Relaxed surfaces of YBiO4 (P21/c)

Miller indices refer to the conventional cell with roughly a = 7.6 Å, b = 5.4 Å, c = 7.6 Å, beta = 96.8°. A slab's termination, or an adsorbate's site, needn't be the most stable one. Unless it was free, the lattice is the bulk crystal's, which may come from another functional.

A (210) slab (16 Bi, 64 O and 16 Y atoms), relaxed in r2SCAN+rVV10:
96
Lattice="7.6186 0 0 0.8402 13.1605 0 0 0 29.2946" pbc="T T F"
O 8.301 10.784 8.357
O 1.54 1.386 8.557
O 2.955 4.27 8.933
O 5.761 8.558 8.913
O 0.574 7.049 9.039
O 3.891 11.479 8.951
O 7.386 11.548 9.21
O 4.631 1.775 9.487
Bi 5.831 6.531 9.476
Y 1.925 12.464 9.472
O 3.596 7.133 9.645
Bi 2.02 5.859 9.744
Y 3.88 9.483 9.763
Bi 2.613 2.361 9.915
Y 7.444 9.444 10.045
Y 5.482 12.594 9.964
Bi 6.419 2.635 10.366
O 6.944 0.692 10.461
O 0.721 3.564 10.46
O 1.974 10.398 10.637
O 5.436 4.364 10.729
O 2.669 0.357 10.803
O 5.456 10.356 10.949
O 6.64 7.461 11.258
O 1.734 5.794 11.753
O 2.993 2.872 11.89
O 3.001 8.645 12.237
O 5.842 12.682 12.184
O 7.603 9.899 12.341
O 6.52 2.6 12.446
O 4.624 6.211 12.741
Bi 1.957 10.435 12.738
O 1.577 12.443 12.653
Y 0.969 3.793 12.899
Y 2.801 0.425 13.016
Y 4.757 3.925 13.04
Bi 5.77 10.7 12.985
Y 6.682 0.556 13.264
Bi 2.757 6.877 13.295
Bi 6.503 7.072 13.298
O 3.822 11.293 13.298
O 6.884 5.075 13.521
O 1.216 1.795 13.843
O 0.851 7.611 13.821
O 5.469 8.845 13.881
O 4.481 1.572 14.019
O 2.637 4.849 13.988
O 6.743 11.82 14.498
O 1.716 10.142 14.797
O 4.982 3.953 15.306
O 3.138 7.23 15.275
O 2.99 13.117 15.413
O 6.768 1.19 15.474
O 6.403 7.007 15.452
O 0.734 3.726 15.773
Bi 1.115 1.729 15.997
Bi 4.862 1.925 16
Y 0.937 8.245 16.031
O 4.637 10.669 15.997
Y 2.861 4.876 16.254
Y 4.818 8.377 16.279
Bi 2.689 11.262 16.309
Y 6.649 5.009 16.395
O 2.995 2.59 16.553
O 6.881 9.519 16.642
Bi 6.502 11.528 16.557
O 1.099 6.201 16.849
O 0.856 12.063 16.954
O 4.618 0.156 17.057
O 2.617 9.28 17.111
O 4.626 5.929 17.405
O 5.885 3.008 17.542
O 0.979 1.34 18.037
O 3.003 11.606 18.346
O 4.949 8.445 18.492
O 2.183 4.438 18.565
O 6.485 11.564 18.657
O 6.897 5.237 18.835
O 0.675 8.11 18.834
Bi 1.199 6.166 18.929
Y 1.015 12.518 19.249
Y 2.977 9.368 19.331
Bi 5.006 6.441 19.379
Y 4.579 12.479 19.532
O 4.022 1.668 19.649
Bi 5.599 2.942 19.55
Bi 1.787 2.271 19.819
O 2.988 7.027 19.807
Y 6.534 9.498 19.823
O 1.073 10.414 20.085
O 7.045 1.752 20.256
O 4.568 10.483 20.343
O 1.857 0.244 20.381
O 4.664 4.532 20.362
O 6.078 7.415 20.737
O 7.776 11.178 20.938

A (100) slab (8 Bi, 32 O and 8 Y atoms), relaxed in r2SCAN+rVV10:
48
Lattice="5.3813 0 0 0 7.6186 0 0 0 28.7911" pbc="T T F"
O 0.002 1.853 7.558
O 2.689 5.662 7.558
Y 1.455 0.205 7.975
Y 1.235 4.014 7.975
O 2.56 2.269 8.064
O 0.13 6.079 8.064
O 3.192 0.044 9.343
Bi 4.175 1.916 9.267
O 4.88 3.853 9.343
Bi 3.897 5.725 9.267
O 0.522 0.835 9.964
O 2.168 4.644 9.964
O 3.255 2.114 11.164
O 4.817 5.923 11.164
Bi 1.497 1.099 11.796
O 0.494 2.958 11.841
Bi 1.194 4.908 11.796
O 2.196 6.767 11.841
O 0.016 0.716 13.165
O 2.675 4.525 13.165
Y 4.144 2.841 13.371
Y 3.928 6.651 13.371
O 2.682 1.163 13.566
O 0.009 4.972 13.566
O 5.372 2.646 15.226
O 2.7 6.456 15.226
Y 1.454 0.968 15.42
Y 1.237 4.777 15.42
O 2.707 3.093 15.626
O 5.365 6.903 15.626
O 3.185 0.851 16.95
Bi 4.188 2.71 16.995
O 4.887 4.661 16.95
Bi 3.884 6.52 16.995
O 0.564 1.696 17.627
O 2.126 5.505 17.627
O 3.213 2.975 18.827
O 4.859 6.784 18.827
O 0.501 3.765 19.448
O 2.189 7.575 19.448
Bi 1.484 1.894 19.524
Bi 1.207 5.703 19.524
O 5.251 1.54 20.727
O 2.821 5.349 20.727
Y 4.146 3.605 20.816
Y 3.926 7.414 20.816
O 2.693 1.956 21.233
O 5.379 5.766 21.233

A (110) slab (12 Bi, 48 O and 12 Y atoms), relaxed in r2SCAN+rVV10:
72
Lattice="7.6186 0 0 0.8402 9.2911 0 0 0 27.8807" pbc="T T F"
Bi 1.485 3.404 7.61
O 3.47 3.966 7.812
O 5.674 5.342 7.817
O 2.761 8.307 7.851
O 5.776 1.517 7.965
O 1.37 5.393 8.01
Bi 5.37 3.397 8.339
Y 3.478 6.302 8.724
O 3.909 8.576 8.732
O 7.408 8.395 9.071
Y 7.362 6.275 9.187
O 1.664 2.292 9.366
O 6.949 3.9 9.666
Y 1.768 9.269 9.717
Y 4.89 0.098 9.885
O 1.984 7.094 10.13
O 5.264 6.68 10.18
O 4.644 2.563 10.297
O 2.888 4.824 10.828
O 6.848 1.026 10.98
O 2.648 0.709 11.168
Bi 2.684 2.793 11.182
Bi 6.569 2.974 11.505
O 7.564 5.954 11.453
O 0.875 3.325 12.138
Bi 1.916 6.325 12.053
O 5.786 8.634 12.077
Bi 5.673 6.502 12.189
O 5.418 4.429 12.486
O 1.564 8.282 12.559
O 3.784 6.952 12.832
O 3.186 2.508 13.163
Y 3.674 9.227 13.271
Y 7.446 9.278 13.446
O 6.43 2.19 13.452
O 1.753 5.354 13.889
O 6.706 7.054 13.992
O 1.189 0.927 14.428
Y 1.013 3.129 14.435
Y 4.785 3.181 14.61
O 4.433 0.609 14.718
O 4.675 5.456 15.049
O 6.895 4.126 15.322
O 3.041 7.979 15.395
Bi 2.786 5.906 15.692
O 7.584 9.083 15.743
O 2.673 3.774 15.803
Bi 6.543 6.083 15.827
Bi 1.05 0.142 16.376
O 0.895 6.453 16.428
Bi 4.935 0.324 16.698
O 4.97 2.408 16.713
O 0.771 2.091 16.9
O 5.571 7.584 17.052
O 2.974 0.554 17.583
O 3.195 5.728 17.701
O 6.474 5.314 17.751
Y 2.728 3.018 17.996
Y 6.691 3.139 18.164
O 1.51 8.508 18.215
O 5.954 0.825 18.515
Y 1.096 6.133 18.694
O 1.05 4.013 18.809
O 4.55 3.832 19.148
Y 4.981 6.106 19.157
Bi 3.089 9.011 19.542
O 1.842 1.6 19.916
O 7.088 7.015 19.871
O 5.698 4.101 20.03
O 2.785 7.066 20.064
O 4.989 8.442 20.069
Bi 6.974 9.004 20.271

A (100) slab (12 Bi, 48 O and 12 Y atoms), relaxed in r2SCAN+rVV10 with the first 28 atoms held:
72
Lattice="5.3813 0 0 0 7.6186 0 0 0 36.3652" pbc="T T F"
O 2.653 1.17 13.567
O 0.038 4.98 13.567
O 5.343 2.639 15.224
O 2.729 6.448 15.224
Y 1.447 0.978 15.418
Y 1.243 4.787 15.418
O 2.676 3.089 15.63
O 0.015 6.898 15.63
O 3.204 0.846 16.91
O 4.868 4.655 16.91
Bi 4.16 2.723 16.964
Bi 3.912 6.532 16.964
O 0.524 1.708 17.58
O 2.166 5.517 17.58
O 3.215 2.941 18.785
O 4.857 6.751 18.785
Bi 1.47 1.927 19.401
Bi 1.221 5.736 19.401
O 0.513 3.804 19.455
O 2.177 7.613 19.455
O 5.366 1.561 20.735
O 2.706 5.37 20.735
Y 4.138 3.672 20.948
Y 3.934 7.481 20.948
O 2.653 2.011 21.141
O 0.038 5.82 21.141
O 5.343 3.479 22.798
O 2.729 7.289 22.798
O 0 1.849 7.55
O 2.69 5.659 7.55
Y 1.455 0.203 7.965
Y 1.235 4.012 7.965
O 2.559 2.267 8.057
O 0.132 6.076 8.057
O 3.193 0.041 9.332
Bi 4.173 1.913 9.259
O 4.879 3.851 9.332
Bi 3.898 5.722 9.259
O 0.523 0.834 9.955
O 2.168 4.644 9.955
O 3.253 2.108 11.156
O 4.819 5.918 11.156
Bi 1.491 1.099 11.789
O 0.494 2.961 11.832
Bi 1.2 4.908 11.789
O 2.197 6.77 11.832
O 5.375 0.718 13.14
O 2.697 4.528 13.14
Y 4.143 2.834 13.356
Y 3.929 6.643 13.356
Y 1.452 1.816 23.009
Y 1.238 5.625 23.009
O 0.007 0.122 23.225
O 2.684 3.931 23.225
O 3.185 1.689 24.533
O 4.887 5.498 24.533
Bi 4.182 3.551 24.576
Bi 3.89 7.36 24.576
O 0.562 2.541 25.209
O 2.128 6.35 25.209
O 4.859 0.006 26.411
O 3.213 3.815 26.411
O 2.189 0.799 27.033
O 0.502 4.608 27.033
Bi 1.483 2.736 27.106
Bi 1.208 6.546 27.106
O 5.249 2.382 28.308
O 2.823 6.192 28.308
Y 3.926 0.638 28.4
Y 4.146 4.447 28.4
O 2.691 2.8 28.816
O 0 6.61 28.816

A (210) slab (24 Bi, 96 O and 24 Y atoms), relaxed in r2SCAN+rVV10 with the first 48 atoms held:
144
Lattice="7.6186 0 0 0.8402 13.1605 0 0 0 35.4886" pbc="T T F"
O 1.708 10.205 14.839
O 3.089 7.324 15.195
O 4.98 3.893 15.303
O 2.941 13.1 15.401
O 6.773 1.173 15.451
O 6.448 7.047 15.496
O 0.721 3.703 15.665
Bi 1.086 1.721 15.902
Bi 4.896 1.924 16.045
O 4.655 10.669 15.984
Y 0.978 8.206 16.075
Y 2.831 4.829 16.199
Y 4.787 8.373 16.193
Y 6.641 4.996 16.316
Bi 2.723 11.279 16.346
O 2.964 2.534 16.408
Bi 6.532 11.482 16.489
O 6.898 9.5 16.726
O 1.17 6.155 16.895
O 0.846 12.029 16.941
O 4.677 0.103 16.99
O 2.639 9.309 17.089
O 4.53 5.879 17.197
O 5.91 2.997 17.553
O 0.868 1.446 17.936
O 3.089 11.725 18.292
O 4.98 8.294 18.4
O 2.101 4.34 18.498
O 6.773 5.574 18.548
O 6.448 11.448 18.593
O 0.721 8.104 18.762
Bi 1.086 6.121 18.999
O 3.815 1.909 19.081
Bi 4.896 6.325 19.142
Y 0.978 12.607 19.172
Y 2.831 9.23 19.296
Y 4.787 12.774 19.29
Bi 1.883 2.519 19.443
Y 6.641 9.397 19.413
O 2.964 6.935 19.505
Bi 5.692 2.722 19.586
O 6.058 0.74 19.823
O 7.624 3.269 20.038
O 1.17 10.556 19.992
O 4.677 4.503 20.087
O 1.799 0.55 20.186
O 4.53 10.279 20.294
O 5.91 7.398 20.65
O 8.285 10.804 8.364
O 1.504 1.393 8.585
O 2.948 4.27 8.926
O 5.726 8.556 8.913
O 0.535 7.031 9.016
O 3.856 11.481 8.971
O 7.363 11.557 9.218
O 4.625 1.785 9.479
Bi 5.792 6.531 9.479
Y 1.897 12.464 9.527
Bi 1.976 5.84 9.729
O 3.551 7.125 9.663
Y 3.841 9.477 9.773
Bi 2.605 2.367 9.92
Y 5.458 12.596 9.95
Y 7.422 9.443 10.036
Bi 6.407 2.654 10.363
O 6.931 0.712 10.498
O 0.707 3.597 10.451
O 1.939 10.384 10.647
O 5.422 4.38 10.735
O 2.673 0.374 10.808
O 5.44 10.348 10.932
O 6.625 7.459 11.256
O 1.682 5.813 11.74
O 2.987 2.898 11.885
O 3.013 8.673 12.224
O 5.826 12.672 12.162
O 7.582 9.883 12.337
O 6.503 2.625 12.444
O 1.568 12.439 12.596
O 4.628 6.218 12.758
Bi 1.929 10.436 12.761
Y 0.95 3.803 12.908
Y 2.814 0.416 13.022
Y 4.743 3.923 13.049
Bi 5.75 10.693 12.957
Y 6.664 0.562 13.224
Bi 2.744 6.893 13.241
Bi 6.512 7.087 13.305
O 3.812 11.289 13.293
O 6.873 5.09 13.58
O 1.19 1.769 13.766
O 0.847 7.637 13.813
O 5.468 8.849 13.885
O 2.639 4.87 13.957
O 4.497 1.524 14.051
O 6.769 11.787 14.45
O 0.849 5.816 21.039
O 2.281 2.919 21.438
O 4.979 12.733 21.532
O 2.151 8.755 21.603
O 5.588 2.673 21.723
O 6.772 9.966 21.676
O 8.365 12.513 21.909
O 3.806 6.314 22.196
Bi 1.107 10.516 22.184
Bi 4.875 10.71 22.248
Y 7.733 3.881 22.264
Y 2.035 0.519 22.44
Y 3.965 4.027 22.467
Bi 1.868 6.91 22.531
Y 5.828 0.64 22.581
Bi 5.689 7.167 22.728
O 2.99 11.385 22.73
O 6.051 5.164 22.893
O 0.275 1.818 23.044
O 7.655 7.721 23.152
O 1.792 4.931 23.326
O 4.605 8.93 23.265
O 3.792 1.544 23.603
O 5.936 11.791 23.748
O 0.994 10.144 24.232
O 2.179 7.255 24.556
O 4.106 4.068 24.68
O 1.356 0.063 24.753
O 5.68 7.219 24.842
O 6.072 0.845 25.037
O 7.466 3.731 24.99
Bi 0.372 1.789 25.125
Y 2.161 5.007 25.539
Y 7.816 8.16 25.453
Bi 4.173 2.076 25.569
Y 3.777 8.126 25.715
O 4.068 10.478 25.826
Bi 5.643 11.763 25.76
O 2.154 2.657 26.01
Y 5.722 5.14 25.962
Bi 1.827 11.072 26.01
O 7.875 6.046 26.27
O 3.763 6.122 26.518
O 7.083 10.573 26.473
O 3.83 0.173 26.562
O 1.892 9.047 26.576
O 5.275 3.05 26.904
O 6.952 6.799 27.125

A (110) slab (20 Bi, 80 O and 20 Y atoms), relaxed in r2SCAN+rVV10 with the first 48 atoms held:
120
Lattice="7.6186 0 0 0.8402 9.2911 0 0 0 36.6544" pbc="T T F"
O 6.751 6.999 14.019
Y 0.978 3.112 14.362
O 1.17 0.905 14.451
Y 4.787 3.23 14.528
O 4.53 0.544 14.643
O 4.655 5.464 15.096
O 6.898 4.114 15.407
O 2.941 7.95 15.357
Bi 2.723 5.918 15.641
O 2.639 3.814 15.685
Bi 6.532 6.062 15.844
O 7.613 9.097 15.815
Bi 1.086 0.172 16.424
O 0.846 6.428 16.452
Bi 4.896 0.315 16.626
O 4.98 2.419 16.583
O 0.721 2.119 16.861
O 5.517 7.575 16.91
O 2.964 0.77 17.172
O 3.089 5.69 17.625
Y 2.831 3.004 17.739
O 6.448 5.329 17.816
Y 6.641 3.122 17.906
O 1.708 8.526 18.249
O 5.91 0.825 18.405
Y 0.978 6.228 18.749
O 1.17 4.022 18.838
Y 4.787 6.347 18.915
O 4.53 3.66 19.03
O 4.655 8.581 19.483
O 2.101 1.776 19.744
O 6.898 7.231 19.793
Bi 2.723 9.035 20.028
O 2.639 6.931 20.072
O 6.773 2.923 20.202
Bi 6.532 9.179 20.231
O 7.624 0.253 20.839
Bi 1.086 3.288 20.81
Bi 4.896 3.432 21.013
O 4.98 5.536 20.97
O 0.721 5.236 21.248
O 4.677 1.4 21.297
O 2.964 3.886 21.558
O 3.089 8.807 22.011
Y 2.831 6.12 22.126
O 6.448 8.445 22.203
Y 6.641 6.239 22.293
O 0.868 2.351 22.636
Bi 1.482 3.396 7.586
O 3.469 3.955 7.774
O 5.66 5.344 7.807
O 2.769 8.3 7.834
O 5.781 1.508 7.938
O 1.374 5.383 7.995
Bi 5.368 3.387 8.303
Y 3.492 6.297 8.702
O 3.917 8.571 8.714
O 7.415 8.387 9.049
Y 7.362 6.268 9.167
O 1.672 2.278 9.339
O 6.951 3.892 9.629
Y 1.773 9.26 9.704
Y 4.896 0.075 9.881
O 1.991 7.084 10.098
O 5.271 6.697 10.178
O 4.648 2.561 10.271
O 2.905 4.816 10.813
O 6.848 1.024 10.944
O 2.663 0.698 11.155
Bi 2.688 2.783 11.151
O 7.573 5.951 11.427
Bi 6.568 2.965 11.463
Bi 1.925 6.333 12.021
O 0.875 3.321 12.086
O 5.819 8.629 12.084
Bi 5.7 6.517 12.191
O 5.446 4.432 12.475
O 1.567 8.29 12.516
O 3.795 6.941 12.829
O 3.17 2.498 13.141
Y 3.668 9.223 13.276
O 6.459 2.204 13.431
Y 7.469 9.269 13.501
O 1.708 5.358 13.843
O 5.91 3.992 22.811
Y 0.15 0.081 23.153
O 1.159 7.147 23.223
Y 3.951 0.127 23.379
O 4.449 6.853 23.513
O 3.824 2.409 23.825
O 6.051 1.06 24.139
O 2.173 4.918 24.179
Bi 1.919 2.834 24.463
O 1.799 0.721 24.571
Bi 5.693 3.018 24.633
O 6.744 6.029 24.569
O 7.665 3.399 25.227
Bi 1.051 6.385 25.192
Bi 4.93 6.568 25.503
O 4.956 8.653 25.499
O 0.77 8.327 25.711
O 4.713 4.534 25.842
O 2.97 6.79 26.383
O 2.347 2.654 26.476
O 5.628 2.267 26.556
Y 2.723 9.275 26.773
Y 5.846 0.091 26.95
O 0.668 5.458 27.026
O 5.947 7.072 27.315
Y 7.876 3.082 27.487
O 0.203 0.963 27.605
O 3.702 0.779 27.941
Y 4.127 3.053 27.953
Bi 2.251 5.963 28.351
O 6.245 3.967 28.66
O 1.837 7.843 28.716
O 4.85 1.05 28.82
O 1.959 4.006 28.847
O 4.149 5.396 28.88
Bi 6.137 5.954 29.068
